Relaxed structures: I4/mmm Ca4P2O(001) on P63mc AlN(10-10)

3 cells of Ca4P2O(001) on 4 of AlN(10-10), with [1-10] along [1-210]; the film is strained by +4.6% and −2.2% in the plane and −0.3% along its normal. The learned potential PET-MAD placed the film on the substrate, for up to three pairs of terminations. DFT then relaxed up to 6 Å on each side of the interface, with the rest of the substrate held and the rest of the film rigid, and the same atoms of each slab alone.

The interface (56 Al, 36 Ca, 56 N, 9 O and 18 P atoms), relaxed in r2SCAN+rVV10:
175
Lattice="-6.2031 0 0 -3.1016 -9.9436 0 0 0 53.76" pbc="T T F"
N -6.205 -6.856 7.292
N -3.103 -6.856 7.292
N -6.205 -1.884 7.292
N -3.103 -1.884 7.292
Al -6.206 -5.106 7.488
Al -3.104 -5.106 7.488
Al -6.206 -0.134 7.488
Al -3.104 -0.134 7.488
N -7.757 -9.339 8.121
N -4.655 -9.339 8.121
Al -7.755 -7.439 8.058
Al -4.653 -7.439 8.058
N -4.655 -4.367 8.121
N -1.553 -4.367 8.121
Al -4.653 -2.468 8.058
Al -1.552 -2.468 8.058
N -7.755 -6.879 9.931
N -4.654 -6.879 9.931
N -4.654 -1.907 9.931
N -1.552 -1.907 9.931
Al -7.755 -4.994 9.967
Al -4.654 -4.994 9.967
Al -4.654 -0.023 9.967
Al -1.552 -0.023 9.967
N -6.205 -9.357 10.817
N -3.103 -9.357 10.817
Al -6.204 -7.454 10.813
Al -3.103 -7.454 10.813
N -6.205 -4.386 10.817
N -3.103 -4.386 10.817
Al -6.204 -2.482 10.813
Al -3.103 -2.482 10.813
N -6.203 -6.878 12.612
N -3.102 -6.878 12.612
Al -6.203 -4.98 12.612
Al -3.102 -4.98 12.612
N -6.203 -1.906 12.612
N -3.102 -1.906 12.612
Al -6.203 -0.008 12.612
Al -3.102 -0.008 12.612
N -7.754 -9.364 13.507
N -4.652 -9.364 13.507
Al -7.754 -7.466 13.507
Al -4.652 -7.466 13.507
N -4.652 -4.392 13.507
N -1.551 -4.392 13.507
Al -4.652 -2.494 13.507
Al -1.551 -2.494 13.507
N -7.754 -6.878 15.298
N -4.652 -6.878 15.298
Al -7.754 -4.98 15.298
Al -4.652 -4.98 15.298
N -4.652 -1.906 15.298
N -1.551 -1.906 15.298
Al -4.652 -0.008 15.298
Al -1.551 -0.008 15.298
N -6.203 -9.364 16.193
N -3.102 -9.364 16.193
Al -6.203 -7.466 16.193
Al -3.102 -7.466 16.193
N -6.203 -4.392 16.193
N -3.102 -4.392 16.193
Al -6.203 -2.494 16.193
Al -3.102 -2.494 16.193
N -6.203 -6.878 17.984
N -3.102 -6.878 17.984
Al -6.203 -4.98 17.984
Al -3.102 -4.98 17.984
N -6.203 -1.906 17.984
N -3.102 -1.906 17.984
Al -6.203 -0.008 17.984
Al -3.102 -0.008 17.984
N -7.754 -9.364 18.879
N -4.652 -9.364 18.879
Al -7.754 -7.466 18.879
Al -4.652 -7.466 18.879
N -4.652 -4.392 18.879
N -1.551 -4.392 18.879
Al -4.652 -2.494 18.879
Al -1.551 -2.494 18.879
Al -7.752 -9.94 20.691
N -7.752 -6.888 20.707
N -4.655 -6.852 20.655
Al -7.754 -4.977 20.689
Al -4.65 -4.956 20.664
N -4.65 -1.903 20.698
N -1.55 -1.913 20.666
Al -1.552 -0.019 20.656
N -6.175 -9.362 21.547
N -3.128 -9.362 21.537
Al -3.148 -7.474 21.543
Al -6.157 -7.475 21.551
N -6.191 -4.388 21.554
N -3.111 -4.389 21.558
Al -6.218 -2.497 21.571
Al -3.083 -2.499 21.576
Al -6.146 -9.942 23.392
Al -3.156 -9.94 23.373
N -6.15 -6.846 23.412
N -3.159 -6.849 23.385
Al -6.146 -4.929 23.373
Al -3.151 -4.937 23.384
N -6.28 -1.897 23.392
N -3.017 -1.9 23.397
Al -7.761 -7.653 23.766
N -7.757 -9.373 24.016
N -1.546 -4.52 24.145
Al -4.651 -2.361 24.102
N -4.646 -9.342 24.281
N -4.651 -4.209 24.267
Al -1.543 -2.711 24.305
Al -4.641 -7.503 24.394
Ca -7.617 -5.778 26.064
Ca -1.451 -0.223 26.448
Ca -4.546 -3.695 26.658
P -4.572 -6.817 26.827
P -4.564 -0.723 26.93
P -1.465 -3.181 26.97
Ca -6.145 -8.505 28.876
Ca -2.977 -8.501 28.879
Ca -6.101 -1.853 29.049
O -7.66 -6.824 29.136
Ca -6.105 -5.216 29.139
Ca -3 -5.208 29.129
O -4.558 -3.604 29.143
Ca -3.018 -1.852 29.053
O -1.458 -0.153 29.065
P -4.556 -6.838 31.012
P -1.454 -3.524 31.012
P -4.556 -0.209 31.012
Ca -7.658 -6.838 31.576
Ca -4.556 -3.524 31.576
Ca -1.455 -0.209 31.576
Ca -4.556 -6.837 33.874
Ca -1.455 -3.523 33.874
Ca -4.556 -0.208 33.874
P -7.659 -6.838 34.438
P -4.557 -3.524 34.438
P -1.456 -0.209 34.438
Ca -6.106 -8.495 36.465
Ca -3.006 -8.495 36.465
O -4.556 -6.836 36.464
Ca -6.107 -5.18 36.465
Ca -3.005 -5.18 36.465
O -1.455 -3.522 36.464
Ca -6.106 -1.866 36.465
Ca -3.006 -1.866 36.465
O -4.556 -0.207 36.464
P -7.657 -6.838 38.492
P -4.556 -3.524 38.492
P -1.454 -0.209 38.492
Ca -4.556 -6.838 39.056
Ca -1.454 -3.524 39.056
Ca -4.556 -0.209 39.056
Ca -7.658 -6.837 41.354
Ca -4.556 -3.523 41.354
Ca -1.455 -0.208 41.354
P -4.557 -6.838 41.918
P -1.456 -3.524 41.918
P -4.557 -0.209 41.918
Ca -6.11 -8.499 43.958
Ca -3.005 -8.499 43.959
O -7.658 -6.839 44
Ca -6.107 -5.184 43.959
Ca -3.008 -5.184 43.958
O -4.556 -3.524 44
Ca -6.11 -1.87 43.958
Ca -3.005 -1.87 43.959
O -1.455 -0.21 44
P -4.559 -6.848 46.004
P -1.457 -3.534 46.004
P -4.559 -0.219 46.004
Ca -7.658 -6.828 46.449
Ca -4.556 -3.514 46.449
Ca -1.455 -0.199 46.449

The strained slab of I4/mmm Ca4P2O(001) alone (36 Ca, 9 O and 18 P atoms), relaxed in r2SCAN+rVV10:
63
Lattice="-6.2031 0 0 -3.1016 -9.9436 0 0 0 33.6" pbc="T T F"
Ca -4.482 -9.854 6.843
Ca -7.586 -6.568 6.836
Ca -4.482 -3.187 6.836
P -7.585 -9.895 7.28
P -4.483 -6.595 7.279
P -1.382 -3.25 7.278
O -4.483 -9.878 9.272
Ca -6.035 -8.222 9.316
Ca -2.933 -8.22 9.318
O -7.584 -6.564 9.255
Ca -6.029 -4.91 9.299
Ca -2.931 -4.904 9.3
O -4.483 -3.247 9.257
Ca -6.039 -1.595 9.318
Ca -2.932 -1.59 9.32
P -7.585 -9.877 11.353
P -4.483 -6.563 11.353
P -1.382 -3.248 11.353
Ca -4.484 -9.877 11.917
Ca -7.585 -6.563 11.917
Ca -4.484 -3.248 11.917
Ca -7.585 -9.876 14.215
Ca -4.484 -6.562 14.215
Ca -1.382 -3.247 14.215
P -4.485 -9.877 14.779
P -7.586 -6.563 14.779
P -4.485 -3.248 14.779
O -7.585 -9.876 16.805
Ca -6.034 -8.219 16.805
Ca -2.933 -8.219 16.806
O -4.484 -6.561 16.805
Ca -6.035 -4.905 16.806
Ca -2.932 -4.905 16.805
O -1.382 -3.247 16.805
Ca -6.034 -1.59 16.805
Ca -2.933 -1.59 16.806
P -4.483 -9.877 18.832
P -7.585 -6.563 18.832
P -4.483 -3.248 18.832
Ca -7.585 -9.877 19.396
Ca -4.484 -6.563 19.396
Ca -1.382 -3.248 19.396
Ca -4.484 -9.876 21.694
Ca -7.585 -6.562 21.694
Ca -4.484 -3.247 21.694
P -7.586 -9.877 22.259
P -4.485 -6.563 22.259
P -1.383 -3.248 22.259
O -4.484 -9.878 24.341
Ca -6.037 -8.223 24.298
Ca -2.933 -8.224 24.3
O -7.586 -6.564 24.341
Ca -6.034 -4.909 24.3
Ca -2.936 -4.909 24.298
O -4.484 -3.249 24.341
Ca -6.037 -1.594 24.298
Ca -2.933 -1.595 24.3
P -7.588 -9.887 26.345
P -4.486 -6.573 26.345
P -1.385 -3.259 26.345
Ca -4.484 -9.867 26.79
Ca -7.585 -6.553 26.79
Ca -4.484 -3.238 26.79
